Relaxed structures from a DFT study of one impact of a neutral 35 eV Ar atom on a rearranged form of amorphous SiO2 with F; incident along the normal, on a line that passes 0.56 Å from F 1.4 Å below the top and 0.92 Å from Si 2.3 Å below the top

They can include metastable forms, forms that only their symmetry keeps from distorting, and reference structures, such as a clean host or a free molecule. Many lattices were held, and may come from another functional. Learned potentials proposed many of the starting structures, and made any amorphous part.

A slab after an impact (12 F, 12 H, 108 O and 58 Si atoms), relaxed in r2SCAN with the first 38 atoms held:
190
Lattice="11.8639 12.0409 0 -12.2324 12.0409 0 0 0 24.7" pbc="T T F"
H -5.553 8.504 2
H 6.495 8.504 2
H 1.397 2.37 2.221
H -0.609 11.547 2.235
H 1.212 14.411 2.221
H -6.341 16.294 2.189
H 5.707 16.294 2.189
H -0.793 23.588 2.235
O 0.269 11.59 2.618
O 0.085 23.631 2.618
O 0.771 2.226 2.933
O 0.587 14.267 2.933
O -4.071 15.686 3.092
O 7.977 15.686 3.092
H -1.415 4.226 3.212
H -1.599 16.267 3.212
Si -5.477 8.685 3.449
Si 6.571 8.685 3.449
Si -5.627 15.999 3.436
Si 6.421 15.999 3.436
O -4.856 10.182 3.744
O 7.192 10.182 3.744
Si -11.461 12.805 3.654
Si 0.587 12.805 3.654
H 2.94 4.14 3.884
H 2.756 16.181 3.884
Si -2.604 3.98 4.027
Si -2.789 16.021 4.027
O -4.499 7.546 4.092
O -6.972 8.57 4.086
O 5.076 8.57 4.086
O -6.291 14.709 4.147
O 5.757 14.709 4.147
O -4.683 19.587 4.092
O -9.996 12.446 4.21
O 2.052 12.446 4.21
O -5.744 17.223 4.481
O 6.304 17.223 4.481
O 10.536 12.241 4.63
O -3.087 12.041 4.677
O -2.947 5.416 4.764
O -0.548 12.887 4.813
O -3.134 17.428 4.793
Si -4.362 6.17 4.937
O 8.147 12.538 4.868
O -2.542 14.673 4.911
O -2.255 2.73 4.951
O -8.232 10.688 5.043
Si -4.555 18.218 4.97
O -0.06 0.792 5.067
O 3.765 10.671 5.139
Si -4.146 10.864 5.056
Si 7.653 11 5.092
Si 2.618 4.158 5.295
Si -7.826 9.18 5.338
Si -2.063 13.173 5.286
Si 2.525 16.303 5.278
Si 4.244 9.149 5.382
Si -8.992 12.067 5.425
Si 9.51 13.238 5.447
Si 3.021 12.073 5.454
O 2.191 17.861 5.512
O 2.461 5.732 5.572
O 2.908 8.265 5.642
O -7.766 13.118 5.627
O 4.141 13.223 5.597
Si -7.083 14.579 5.579
Si 4.948 14.618 5.574
O 2.657 20.416 5.63
O 1.33 3.384 5.91
O -3.289 9.744 5.942
O 8.839 10.189 5.88
O 1.343 15.397 5.943
O -8.208 15.677 5.92
O 3.95 15.862 5.884
O 6.411 11.187 6.131
O -5.305 11.425 6.066
O -4.554 6.458 6.521
O -4.753 18.446 6.542
Si 2.42 19.081 6.515
Si 2.709 6.947 6.561
O -6.887 9.008 6.692
O 5.154 8.954 6.737
O -9.799 11.896 6.819
O 2.132 12.005 6.82
O -5.997 14.847 6.75
O 5.928 14.757 6.813
O -2.082 13.131 6.923
O 9.912 13.328 6.995
Si 0.571 3.184 7.397
O 8.375 15.201 7.419
O -0.869 15.43 7.394
O 3.782 18.825 7.399
O 4.062 6.708 7.451
O 1.407 7.126 7.518
Si -3.041 9.727 7.54
Si 9.018 9.828 7.461
Si 0.75 15.407 7.461
O 1.145 19.239 7.5
F -1.726 4.563 7.641
O -3.528 15.299 7.584
Si -1.827 2.881 7.729
Si 6.603 11.447 7.729
Si -5.315 11.572 7.692
O -3.283 20.271 7.651
Si -2.123 14.513 7.818
Si -7.172 8.004 7.946
Si 7.053 14.498 7.912
Si -4.954 14.601 7.924
Si -4.38 6.902 8.017
Si 4.995 7.924 7.997
O -1.615 10.257 8.021
O 7.226 12.89 8.045
Si -4.355 19.107 7.951
O -1.79 22.368 8.012
O 1.473 2.009 8.119
O -3.078 8.098 8.054
O -4.666 12.999 8.058
O 0.968 4.592 8.238
Si -10.283 12.525 8.24
O 1.313 14.117 8.242
O -4.296 10.424 8.275
O 7.736 10.421 8.279
Si 1.727 12.555 8.287
O 1.218 16.734 8.262
O -6.749 11.441 8.412
O 5.167 11.302 8.459
Si 0.777 6.129 8.633
O -5.754 7.482 8.573
O 6.446 7.501 8.58
Si 0.706 18.217 8.687
O -0.776 6.678 8.804
O -11.484 11.617 8.837
O 0.417 11.75 8.816
O -0.898 18.284 8.849
O -3.58 18.151 9.003
O -3.505 6.062 9.1
O -7.975 8.718 9.136
O 4.167 8.594 9.206
O -1.891 2.49 9.347
Si -2.226 7.066 9.262
Si -0.844 10.908 9.317
O 2.948 12.39 9.329
O -8.997 12.495 9.25
Si -1.027 23.013 9.29
O -2.026 14.201 9.397
O -5.49 15.05 9.388
O 6.538 15.01 9.379
Si -7.582 11.928 9.745
Si 4.401 11.841 9.79
Si -2.195 18.296 9.822
O 10.203 11.988 10.041
O 1.501 6.421 10.054
O 1.451 18.628 10.059
O -0.331 9.672 10.239
O -1.929 11.736 10.184
O -0.652 21.808 10.325
Si 9.599 13.433 10.449
O 5.311 12.943 10.531
O -2.218 7.886 10.639
O -6.702 13.013 10.557
Si -2.473 13.211 10.585
Si 4.033 9.031 10.746
Si -7.9 9.098 10.707
Si 6.542 13.997 10.653
Si -5.481 14.056 10.681
O -2.182 19.643 10.712
O 4.131 10.632 10.832
O -7.815 10.701 10.785
O -4.067 13.268 10.826
O 8.002 13.305 10.778
F -2.116 17.041 10.781
O 2.624 8.5 11.33
Si 1.64 7.227 11.438
F -6.599 8.476 11.361
Si -0.976 8.696 11.357
Si -1.156 20.704 11.379
Si 1.567 19.359 11.493
O 2.68 20.531 11.452
F 5.207 8.428 11.602
F -1.585 1.856 11.799
O 0.165 7.719 11.914
F -1.764 13.628 11.926
F 6.237 14.807 11.967
F -5.689 14.926 11.972
O 0.139 19.932 11.965
F 2.204 6.274 12.552
F -1.602 9.483 12.56
F 2.025 18.308 12.567
F -1.92 21.376 12.576
